Relaxed structures: LiSr2CuO4

In LiSr2CuO4, a fraction x of the Sr atoms was replaced by Ba. Every composition used one cell of 8 atoms with 2 of these sites, and the atoms and the lattice relaxed.

LiSr2CuO4 (P4/mmm), relaxed in HSE06 (our DFT code):
{"group": "P4/mmm", "cell": {"a": 5.531, "c": 3.419}, "sites": [["Cu", "1c", 0.5, 0.5, 0], ["Li", "1a", 0, 0, 0], ["O", "4j", 0.2636, 0.2636, 0], ["Sr", "2e", 0, 0.5, 0.5]]}

LiSr2CuO4 (P4/mmm), relaxed in PBEsol+U (VASP):
{"group": "P4/mmm", "cell": {"a": 5.507, "c": 3.407}, "sites": [["Cu", "1c", 0.5, 0.5, 0], ["Li", "1a", 0, 0, 0], ["O", "4j", 0.262, 0.262, 0], ["Sr", "2e", 0, 0.5, 0.5]]}

LiSr2CuO4 (P4/mmm), relaxed in MS-PBEl (VASP):
{"group": "P4/mmm", "cell": {"a": 5.592, "c": 3.472}, "sites": [["Cu", "1c", 0.5, 0.5, 0], ["Li", "1a", 0, 0, 0], ["O", "4j", 0.2619, 0.2619, 0], ["Sr", "2e", 0, 0.5, 0.5]]}

LiSr2CuO4 (P4/mmm), relaxed in r2SCAN+rVV10 (our DFT code):
{"group": "P4/mmm", "cell": {"a": 5.514, "c": 3.407}, "sites": [["Cu", "1c", 0.5, 0.5, 0], ["Li", "1a", 0, 0, 0], ["O", "4j", 0.262, 0.262, 0], ["Sr", "2e", 0, 0.5, 0.5]]}

LiSr2CuO4 (P4/mmm), relaxed in HSEsol (our DFT code):
{"group": "P4/mmm", "cell": {"a": 5.478, "c": 3.38}, "sites": [["Cu", "1c", 0.5, 0.5, 0], ["Li", "1a", 0, 0, 0], ["O", "4j", 0.2636, 0.2636, 0], ["Sr", "2e", 0, 0.5, 0.5]]}

LiSr2CuO4 (P4/mmm), relaxed in optB88-vdW (SIESTA):
{"group": "P4/mmm", "cell": {"a": 5.593, "c": 3.436}, "sites": [["Cu", "1c", 0.5, 0.5, 0], ["Li", "1a", 0, 0, 0], ["O", "4j", 0.2598, 0.2598, 0], ["Sr", "2e", 0, 0.5, 0.5]]}

LiBaSrCuO4 (Pmmm), relaxed in PBEsol (our DFT code):
{"group": "Pmmm", "cell": {"a": 3.555, "b": 5.534, "c": 5.642}, "sites": [["Ba", "1f", 0.5, 0.5, 0], ["Cu", "1g", 0, 0.5, 0.5], ["Li", "1a", 0, 0, 0], ["O", "4u", 0, 0.2568, 0.2705], ["Sr", "1d", 0.5, 0, 0.5]]}

LiBaSrCuO4 (Pmmm), relaxed in r2SCAN (our DFT code):
{"group": "Pmmm", "cell": {"a": 3.586, "b": 5.565, "c": 5.682}, "sites": [["Ba", "1f", 0.5, 0.5, 0], ["Cu", "1g", 0, 0.5, 0.5], ["Li", "1a", 0, 0, 0], ["O", "4u", 0, 0.2579, 0.2716], ["Sr", "1d", 0.5, 0, 0.5]]}

LiBaSrCuO4 (Pmmm), relaxed in PBEsol+U (VASP):
{"group": "Pmmm", "cell": {"a": 3.555, "b": 5.536, "c": 5.643}, "sites": [["Ba", "1f", 0.5, 0.5, 0], ["Cu", "1g", 0, 0.5, 0.5], ["Li", "1a", 0, 0, 0], ["O", "4u", 0, 0.2576, 0.2706], ["Sr", "1d", 0.5, 0, 0.5]]}

LiBaSrCuO4 (Pmmm), relaxed in MS-PBEl (VASP):
{"group": "Pmmm", "cell": {"a": 3.618, "b": 5.621, "c": 5.725}, "sites": [["Ba", "1f", 0.5, 0.5, 0], ["Cu", "1g", 0, 0.5, 0.5], ["Li", "1a", 0, 0, 0], ["O", "4u", 0, 0.2578, 0.27], ["Sr", "1d", 0.5, 0, 0.5]]}

LiBaSrCuO4 (Pmmm), relaxed in r2SCAN+rVV10 (our DFT code):
{"group": "Pmmm", "cell": {"a": 3.568, "b": 5.545, "c": 5.662}, "sites": [["Ba", "1f", 0.5, 0.5, 0], ["Cu", "1g", 0, 0.5, 0.5], ["Li", "1a", 0, 0, 0], ["O", "4u", 0, 0.2574, 0.2713], ["Sr", "1d", 0.5, 0, 0.5]]}

LiBaSrCuO4 (Pmmm), relaxed in HSEsol (our DFT code):
{"group": "Pmmm", "cell": {"a": 3.534, "b": 5.511, "c": 5.625}, "sites": [["Ba", "1f", 0.5, 0.5, 0], ["Cu", "1g", 0, 0.5, 0.5], ["Li", "1a", 0, 0, 0], ["O", "4u", 0, 0.2594, 0.2726], ["Sr", "1d", 0.5, 0, 0.5]]}

LiBaSrCuO4 (Pmmm), relaxed in optB88-vdW (SIESTA):
{"group": "Pmmm", "cell": {"a": 3.595, "b": 5.631, "c": 5.738}, "sites": [["Ba", "1f", 0.5, 0.5, 0], ["Cu", "1g", 0, 0.5, 0.5], ["Li", "1a", 0, 0, 0], ["O", "4u", 0, 0.2545, 0.2691], ["Sr", "1d", 0.5, 0, 0.5]]}

LiBa2CuO4 (P4/mmm), relaxed in PBEsol+U (VASP):
{"group": "P4/mmm", "cell": {"a": 5.647, "c": 3.719}, "sites": [["Ba", "2e", 0, 0.5, 0.5], ["Cu", "1c", 0.5, 0.5, 0], ["Li", "1a", 0, 0, 0], ["O", "4j", 0.2658, 0.2658, 0]]}

LiBa2CuO4 (P4/mmm), relaxed in r2SCAN+rVV10 (our DFT code):
{"group": "P4/mmm", "cell": {"a": 5.663, "c": 3.748}, "sites": [["Ba", "2e", 0, 0.5, 0.5], ["Cu", "1c", 0.5, 0.5, 0], ["Li", "1a", 0, 0, 0], ["O", "4j", 0.2661, 0.2661, 0]]}

LiBa2CuO4 (P4/mmm), relaxed in HSEsol (our DFT code):
{"group": "P4/mmm", "cell": {"a": 5.632, "c": 3.703}, "sites": [["Ba", "2e", 0, 0.5, 0.5], ["Cu", "1c", 0.5, 0.5, 0], ["Li", "1a", 0, 0, 0], ["O", "4j", 0.2679, 0.2679, 0]]}

LiBa2CuO4 (P4/mmm), relaxed in optB88-vdW (SIESTA):
{"group": "P4/mmm", "cell": {"a": 5.751, "c": 3.771}, "sites": [["Ba", "2e", 0, 0.5, 0.5], ["Cu", "1c", 0.5, 0.5, 0], ["Li", "1a", 0, 0, 0], ["O", "4j", 0.2635, 0.2635, 0]]}
